Relaxed surfaces of Zr3N2 (R-3c)

Miller indices refer to the conventional cell with roughly a = 5.7 Å, c = 15.7 Å. A slab's termination, or an adsorbate's site, needn't be the most stable one. Unless it was free, the lattice is the bulk crystal's, which may come from another functional.

A (01-12) slab with CO added as an adsorbate (1 C, 24 N, 1 O and 36 Zr atoms), relaxed in r2SCAN with the first 32 atoms held:
62
Lattice="5.6464 6.1691 0 -5.6464 6.1691 0 0 0 26.0031" pbc="T T F"
Zr -1.044 4.686 6.412
Zr -1.779 7.77 6.412
Zr 3.867 7.77 6.412
Zr -1.044 10.855 6.412
N 0.025 2.637 6.81
N -2.848 5.721 6.81
N 2.799 5.721 6.81
N 0.025 8.806 6.81
Zr 1.852 3.82 7.533
Zr -4.675 6.905 7.533
Zr 0.971 6.905 7.533
Zr 1.852 9.989 7.533
N 0.01 5.004 8.3
N -2.833 8.088 8.3
N 2.813 8.088 8.3
N 0.01 11.173 8.3
Zr -0.93 3.002 8.992
Zr -1.893 6.087 8.992
Zr 3.753 6.087 8.992
Zr -0.93 9.172 8.992
Zr 0.912 5.168 10.388
Zr -3.735 8.253 10.388
Zr 1.911 8.253 10.388
Zr 0.912 11.337 10.388
N 0.017 3.152 11.024
N -2.841 6.236 11.024
N 2.806 6.236 11.024
N 0.017 9.321 11.024
Zr -0.987 1.251 11.752
Zr -1.837 4.336 11.752
Zr 3.81 4.336 11.752
Zr -0.987 7.421 11.752
N 0.012 5.514 12.487
N -2.836 8.597 12.489
N 2.817 8.601 12.474
N 0.032 11.685 12.492
Zr 0.913 3.502 13.111
Zr -3.734 6.597 13.118
Zr 1.912 6.589 13.101
Zr 0.909 9.664 13.097
Zr -1.884 2.595 14.517
Zr -0.945 5.65 14.513
Zr 4.709 5.653 14.508
Zr -1.904 8.776 14.507
N 0.001 3.644 15.24
N 2.809 6.705 15.165
N -2.818 6.766 15.214
N 0.038 9.841 15.195
Zr 0.966 7.958 15.927
Zr 0.975 1.795 15.986
Zr 1.817 4.857 15.96
Zr -3.808 4.901 16.111
N 0.025 6.067 16.606
N 2.83 9.015 16.578
N -0.061 12.228 16.628
N -2.847 9.132 16.724
Zr 3.829 7.071 17.08
Zr -1.061 10.179 17.103
Zr -1.134 4.026 17.197
Zr -1.806 7.101 17.168
C -2.873 5.363 17.955
O -1.821 5.473 18.772

A (01-12) slab (24 N and 36 Zr atoms), relaxed in HSE06+D4 with the first 32 atoms held:
60
Lattice="5.6464 6.1691 0 -5.6464 6.1691 0 0 0 26.0031" pbc="T T F"
Zr -1.044 4.686 6.412
Zr -1.779 7.77 6.412
Zr 3.867 7.77 6.412
Zr -1.044 10.855 6.412
N 0.025 2.637 6.81
N -2.848 5.721 6.81
N 2.799 5.721 6.81
N 0.025 8.806 6.81
Zr 1.852 3.82 7.533
Zr -4.675 6.905 7.533
Zr 0.971 6.905 7.533
Zr 1.852 9.989 7.533
N 0.01 5.004 8.3
N -2.833 8.088 8.3
N 2.813 8.088 8.3
N 0.01 11.173 8.3
Zr -0.93 3.002 8.992
Zr -1.893 6.087 8.992
Zr 3.753 6.087 8.992
Zr -0.93 9.172 8.992
Zr 0.912 5.168 10.388
Zr -3.735 8.253 10.388
Zr 1.911 8.253 10.388
Zr 0.912 11.337 10.388
N 0.017 3.152 11.024
N -2.841 6.236 11.024
N 2.806 6.236 11.024
N 0.017 9.321 11.024
Zr -0.987 1.251 11.752
Zr -1.837 4.336 11.752
Zr 3.81 4.336 11.752
Zr -0.987 7.421 11.752
N 0.019 5.522 12.45
N -2.842 8.606 12.45
N 2.804 8.606 12.45
N 0.019 11.691 12.45
Zr 0.909 3.507 13.083
Zr -3.732 6.592 13.083
Zr 1.914 6.592 13.083
Zr 0.909 9.677 13.083
Zr -1.894 2.577 14.462
Zr -0.93 5.662 14.462
Zr 4.717 5.662 14.462
Zr -1.894 8.746 14.462
N 0.006 3.659 15.148
N -2.83 6.743 15.148
N 2.817 6.743 15.148
N 0.006 9.828 15.148
Zr 0.974 1.76 15.904
Zr -3.797 4.845 15.904
Zr 1.849 4.845 15.904
Zr 0.974 7.929 15.904
N 0.015 6.032 16.612
N -2.838 9.117 16.612
N 2.808 9.117 16.612
N 0.015 12.201 16.612
Zr -1.043 3.977 17.01
Zr -1.78 7.062 17.01
Zr 3.867 7.062 17.01
Zr -1.043 10.147 17.01

A (01-12) slab with CO added as an adsorbate (1 C, 24 N, 1 O and 36 Zr atoms), relaxed in HSE06+D4 with the first 32 atoms held:
62
Lattice="5.6464 6.1691 0 -5.6464 6.1691 0 0 0 26.0031" pbc="T T F"
Zr -1.044 4.686 6.412
Zr -1.779 7.77 6.412
Zr 3.867 7.77 6.412
Zr -1.044 10.855 6.412
N 0.025 2.637 6.81
N -2.848 5.721 6.81
N 2.799 5.721 6.81
N 0.025 8.806 6.81
Zr 1.852 3.82 7.533
Zr -4.675 6.905 7.533
Zr 0.971 6.905 7.533
Zr 1.852 9.989 7.533
N 0.01 5.004 8.3
N -2.833 8.088 8.3
N 2.813 8.088 8.3
N 0.01 11.173 8.3
Zr -0.93 3.002 8.992
Zr -1.893 6.087 8.992
Zr 3.753 6.087 8.992
Zr -0.93 9.172 8.992
Zr 0.912 5.168 10.388
Zr -3.735 8.253 10.388
Zr 1.911 8.253 10.388
Zr 0.912 11.337 10.388
N 0.017 3.152 11.024
N -2.841 6.236 11.024
N 2.806 6.236 11.024
N 0.017 9.321 11.024
Zr -0.987 1.251 11.752
Zr -1.837 4.336 11.752
Zr 3.81 4.336 11.752
Zr -0.987 7.421 11.752
N 2.815 8.601 12.447
N 0.015 5.512 12.46
N -2.839 8.597 12.462
N 0.037 11.685 12.469
Zr 0.908 3.505 13.077
Zr -3.731 6.601 13.084
Zr 1.918 6.591 13.069
Zr 0.903 9.667 13.062
Zr -1.883 2.591 14.466
Zr -0.947 5.641 14.463
Zr 4.706 5.643 14.461
Zr -1.911 8.777 14.461
N 2.81 6.698 15.11
N -2.821 6.765 15.149
N 0.037 9.83 15.14
N -0.003 3.638 15.188
Zr 0.976 1.796 15.922
Zr 1.808 4.849 15.896
Zr 0.969 7.955 15.86
Zr -3.808 4.902 16.039
N 0.022 6.073 16.52
N 2.831 9.007 16.497
N -0.074 12.225 16.549
N -2.847 9.132 16.659
Zr 3.83 7.068 16.999
Zr -1.066 10.173 17.026
Zr -1.148 4.019 17.123
Zr -1.816 7.087 17.082
C -2.871 5.349 17.851
O -1.823 5.481 18.663
